Relaxed surfaces of SrBaAg2Bi2 (Pnnm)

Miller indices refer to the conventional cell with roughly a = 8.9 Å, b = 8.5 Å, c = 4.9 Å. A slab's termination, or an adsorbate's site, needn't be the most stable one. Unless it was free, the lattice is the bulk crystal's, which may come from another functional.

A (201) slab (16 Ag, 8 Ba, 16 Bi and 8 Sr atoms), relaxed in r2SCAN+rVV10:
48
Lattice="8.5365 0 0 0 13.267 0 0 0 27.456" pbc="T T F"
Bi 1.474 10.641 7.684
Bi 7.22 4.109 7.815
Ba 0.251 0.834 7.956
Sr 8.288 7.401 8.109
Ag 7.325 10.602 8.345
Ag 1.25 4.311 8.881
Ag 5.858 2.262 9.519
Ba 4.44 5.467 9.492
Ag 2.669 8.808 9.457
Bi 2.993 2.155 9.582
Bi 5.524 8.894 9.651
Sr 4.074 12.046 9.68
Bi 1.405 6.76 11.029
Bi 7.115 0.269 11.149
Ag 1.44 0.48 11.331
Ag 7.081 7.078 11.28
Ba 0.104 10.289 11.28
Sr 8.311 3.57 11.435
Ag 2.782 5.015 12.789
Ag 5.699 11.709 12.818
Ba 4.346 1.821 12.915
Sr 4.195 8.471 12.882
Bi 5.624 5.264 12.966
Bi 2.849 11.823 12.957
Bi 1.356 3.187 14.49
Ba 0.078 6.63 14.541
Bi 7.117 9.896 14.499
Ag 1.431 10.01 14.638
Sr 8.463 13.247 14.574
Ag 7.05 3.436 14.667
Sr 4.042 4.881 16.021
Ag 5.708 7.971 16.125
Ag 2.813 1.373 16.176
Ba 4.373 11.429 16.176
Bi 2.847 8.182 16.307
Bi 5.673 1.692 16.427
Sr 8.342 9.672 17.776
Bi 1.256 12.824 17.805
Ag 1.59 6.189 17.937
Bi 7.261 6.296 17.874
Ba 0.172 2.984 17.964
Ag 6.937 12.91 17.999
Ag 5.518 4.14 18.575
Ag 3.057 11.116 19.111
Sr 4.019 1.05 19.347
Ba 4.519 7.617 19.5
Bi 2.951 4.343 19.641
Bi 5.742 11.077 19.772

A (111) slab (24 Ag, 12 Ba, 24 Bi and 12 Sr atoms), relaxed in r2SCAN+rVV10:
72
Lattice="9.8483 0 0 4.8979 19.765 0 0 0 27.325" pbc="T T F"
Ba 4.985 7.503 8.203
Sr 12.259 17.34 8.512
Ag 2.41 4.768 8.686
Ag 4.93 14.682 8.671
Bi 9.615 4.332 9.204
Bi 7.56 14.125 9.182
Bi 5.033 4.372 9.398
Ag 9.003 7.007 9.368
Bi 12.159 14.267 9.411
Ag 8.2 16.791 9.357
Ba 9.936 11.631 9.711
Ba 7.333 1.827 9.799
Sr 2.403 1.789 9.99
Sr 4.896 11.739 10.049
Bi 9.784 19.034 10.001
Bi 4.882 19.055 10.03
Bi 2.56 9.152 10.051
Bi 7.359 9.195 10.052
Ag 4.933 8.49 11.509
Ag 9.935 8.61 11.456
Ag 7.296 18.418 11.46
Ag 12.293 18.488 11.501
Ba 2.374 5.905 11.747
Sr 7.265 5.835 11.836
Sr 9.928 15.708 11.834
Ba 5.005 15.783 11.752
Ag 9.79 3.313 11.913
Ag 7.415 13.165 11.89
Ag 4.837 3.262 12.015
Ag 12.382 13.134 12.031
Bi 2.382 2.616 13.323
Bi 7.334 2.622 13.301
Bi 9.866 12.505 13.252
Bi 4.994 12.516 13.367
Sr 0 0 13.663
Ba 4.924 0 13.663
Sr 2.449 9.882 13.663
Ba 7.373 9.882 13.663
Bi 9.753 7.249 13.958
Bi 7.412 17.142 14.024
Bi 12.364 17.149 14.002
Bi 4.88 7.26 14.073
Ag 2.364 6.631 15.294
Ag 9.91 16.503 15.31
Ag 7.332 6.6 15.435
Ag 4.957 16.452 15.412
Sr 4.819 4.057 15.491
Sr 7.481 13.929 15.489
Ba 9.741 3.982 15.573
Ba 12.373 13.86 15.578
Ag 2.454 1.277 15.824
Ag 9.814 11.275 15.816
Ag 7.45 1.347 15.865
Ag 4.811 11.155 15.869
Bi 4.962 0.731 17.324
Bi 9.864 0.71 17.295
Sr 9.85 8.026 17.276
Bi 7.388 10.57 17.274
Bi 12.186 10.613 17.274
Sr 12.343 17.976 17.335
Ba 7.413 17.938 17.526
Ba 4.81 8.134 17.614
Bi 2.587 5.498 17.914
Bi 9.714 15.393 17.927
Ag 6.546 2.974 17.968
Ag 5.744 12.758 17.957
Bi 7.186 5.64 18.143
Bi 5.132 15.433 18.121
Ag 12.336 14.997 18.639
Ag 9.816 5.083 18.654
Sr 2.487 2.425 18.813
Ba 9.761 12.262 19.122

A (120) slab (24 Ag, 12 Ba, 24 Bi and 12 Sr atoms), relaxed in r2SCAN+rVV10 with the first 28 atoms held:
72
Lattice="9.822 0 0 0 19.7748 0 0 0 27.3502" pbc="T T F"
Ba 2.455 1.843 11.75
Ba 7.366 1.843 11.75
Sr 0 11.73 11.75
Sr 4.911 11.73 11.75
Ag 0 4.494 12.066
Ag 4.911 4.494 12.066
Ag 2.455 14.335 12.088
Ag 7.366 14.335 12.088
Bi 0 15.037 13.336
Bi 4.911 15.037 13.336
Bi 2.455 5.026 13.395
Bi 7.366 5.026 13.395
Ba 0 7.707 13.675
Ba 4.911 7.707 13.675
Sr 2.455 17.595 13.675
Sr 7.366 17.595 13.675
Bi 0 0.378 14.014
Bi 4.911 0.378 14.014
Bi 2.455 10.389 13.955
Bi 7.366 10.389 13.955
Ag 2.455 1.079 15.262
Ag 7.366 1.079 15.262
Ag 0 10.921 15.284
Ag 4.911 10.921 15.284
Sr 0 3.685 15.6
Sr 4.911 3.685 15.6
Ba 2.455 13.572 15.6
Ba 7.366 13.572 15.6
Ba 2.643 10.054 8.157
Sr 9.811 0.342 8.504
Ag 2.518 2.975 8.666
Ag 9.813 12.458 8.765
Ag 6.517 10.547 9.241
Ag 4.353 0.787 9.291
Bi 5.154 3.508 9.325
Bi 9.698 3.473 9.363
Bi 7.223 13.207 9.355
Bi 2.607 13.126 9.483
Ba 0.02 15.696 9.838
Ba 4.924 15.806 9.782
Bi 0.065 8.57 9.938
Sr 7.488 5.966 9.985
Bi 4.97 8.314 10.027
Bi 2.481 18.389 9.952
Bi 7.411 18.355 10.022
Sr 2.417 5.906 10.063
Ag 2.49 9.116 11.411
Ag 7.479 9.103 11.419
Ag 0.021 18.842 11.503
Ag 4.975 18.899 11.459
Ag 4.932 16.347 15.848
Ag 2.568 6.312 15.932
Ag 7.401 6.299 15.94
Ag 0.064 16.291 15.891
Bi 0.059 7.101 17.323
Sr 7.328 9.509 17.288
Bi 2.5 16.835 17.328
Bi 4.976 6.845 17.412
Sr 2.577 9.449 17.366
Bi 7.392 16.801 17.399
Ba 4.931 19.494 17.513
Ba 0.013 19.384 17.568
Bi 7.518 2.289 17.867
Bi 2.312 2.208 17.995
Bi 0.243 11.907 18.025
Bi 4.787 11.942 17.988
Ag 1.606 4.868 18.109
Ag 9.264 14.628 18.059
Ag 4.902 2.957 18.585
Ag 7.429 12.44 18.684
Sr 4.9 15.073 18.846
Ba 7.554 5.361 19.193

A (110) slab (8 Ag, 4 Ba, 8 Bi and 4 Sr atoms), relaxed in r2SCAN+rVV10 with the first 12 atoms held:
24
Lattice="4.911 0 0 0 12.3456 0 0 0 26.1121" pbc="T T F"
Bi 0 2.807 11.078
Ag 2.455 9.024 11.062
Sr 2.455 0.27 11.554
Sr 0 6.443 11.554
Ag 2.455 3.862 12.045
Bi 0 10.079 12.029
Bi 2.455 5.857 14.067
Ag 0 12.012 14.111
Ba 0 3.221 14.637
Ba 2.455 9.394 14.637
Bi 2.455 0.586 15.207
Ag 0 6.777 15.164
Bi 2.455 12.234 8.015
Ag 0 6.029 8.367
Ba 0 9.79 8.376
Ba 2.455 3.355 8.541
Bi 2.455 7.082 8.888
Ag 0 0.807 9.05
Ag 2.455 2.575 17.273
Bi 0 8.616 17.449
Sr 0 0.058 17.533
Sr 2.455 5.891 17.678
Ag 2.455 9.662 17.994
Bi 0 3.512 18.3

A (211) slab (16 Ag, 8 Ba, 16 Bi and 8 Sr atoms), relaxed in r2SCAN+rVV10 with the first 24 atoms held:
48
Lattice="9.8483 0 0 4.8979 12.3298 0 0 0 26.149" pbc="T T F"
Ag 4.91 3.593 11.037
Ag 9.834 3.556 11.002
Bi 7.375 9.684 10.979
Bi 12.299 9.782 11.073
Sr 0 0 11.535
Ba 4.924 0 11.535
Ba 2.449 6.165 11.535
Sr 7.373 6.165 11.535
Bi 2.447 2.548 11.996
Ag 9.837 8.737 12.033
Bi 7.371 2.646 12.091
Ag 4.912 8.773 12.068
Ag 7.385 0.617 14.081
Ag 2.461 0.654 14.116
Bi 4.926 6.744 14.058
Bi 9.85 6.843 14.153
Sr 4.924 3.226 14.614
Ba 9.848 3.226 14.614
Ba 7.373 9.391 14.614
Sr 12.297 9.391 14.614
Ag 2.464 5.834 15.147
Ag 7.388 5.798 15.112
Bi 4.896 11.938 15.076
Bi 9.82 12.037 15.17
Bi 4.919 0.22 7.826
Bi 9.88 0.425 8.071
Ag 12.291 6.427 8.187
Ba 7.352 2.787 8.313
Ag 7.354 6.593 8.345
Sr 2.513 2.674 8.52
Ba 4.869 9.216 8.483
Sr 9.857 9.187 8.69
Bi 4.908 5.429 8.761
Bi 9.815 5.51 8.802
Ag 7.388 11.692 8.945
Ag 12.277 11.747 8.976
Ag 4.919 9.973 17.173
Ag 9.807 10.028 17.204
Bi 2.483 3.88 17.347
Bi 7.389 3.961 17.388
Sr 2.44 0.204 17.459
Sr 9.784 6.716 17.629
Ba 7.428 0.174 17.666
Ag 4.944 2.798 17.804
Ba 4.946 6.603 17.837
Ag 9.855 2.964 17.962
Bi 12.265 8.965 18.078
Bi 7.378 9.171 18.323

A (031) slab (20 Ag, 10 Ba, 20 Bi and 10 Sr atoms), relaxed in r2SCAN+rVV10:
60
Lattice="8.9187 0 0 0 17.0274 0 0 0 25.67" pbc="T T F"
Bi 2.047 1.607 7.663
Bi 2.412 10.121 7.663
Bi 6.218 6.942 7.792
Bi 7.16 15.456 7.792
Ba 8.876 4.53 7.883
Ba 4.502 13.044 7.883
Ag 8.126 1.123 8.136
Ag 3.278 7.409 8.138
Ag 5.252 9.637 8.136
Ag 1.181 15.923 8.138
Sr 4.375 4.136 8.348
Sr 0.085 12.65 8.348
Ba 4.507 0.053 10.012
Ba 8.871 8.567 10.012
Ag 1.999 2.755 10.275
Bi 6.839 2.796 10.285
Bi 2.127 5.709 10.347
Ag 6.696 5.716 10.342
Ag 2.46 11.269 10.275
Bi 6.539 11.31 10.285
Bi 2.333 14.223 10.347
Ag 6.682 14.229 10.342
Sr 4.462 8.384 10.813
Sr 8.916 16.897 10.813
Ag 6.78 1.41 12.808
Bi 2.175 1.46 12.803
Sr 0 4.249 12.835
Ba 4.459 4.249 12.835
Ag 6.598 9.924 12.808
Bi 2.285 9.974 12.803
Ba 0 12.763 12.835
Sr 4.459 12.763 12.835
Bi 6.744 7.038 12.867
Ag 2.139 7.088 12.862
Ag 2.321 15.602 12.862
Bi 6.634 15.552 12.867
Sr 4.457 0.115 14.857
Sr 0.002 8.629 14.857
Ag 2.223 2.783 15.328
Bi 6.792 2.789 15.323
Ag 2.237 11.296 15.328
Bi 6.586 11.303 15.323
Bi 2.08 5.702 15.385
Ag 6.92 5.744 15.395
Bi 2.379 14.216 15.385
Ag 6.458 14.257 15.395
Ba 4.411 8.446 15.658
Ba 0.048 16.959 15.658
Sr 4.544 4.362 17.322
Sr 8.834 12.876 17.322
Ag 5.64 1.09 17.532
Ag 0.793 7.375 17.534
Ag 7.738 9.603 17.532
Ag 3.666 15.889 17.534
Ba 0.042 3.968 17.787
Ba 4.417 12.482 17.787
Bi 2.7 1.556 17.878
Bi 1.759 10.07 17.878
Bi 6.871 6.892 18.007
Bi 6.507 15.405 18.007
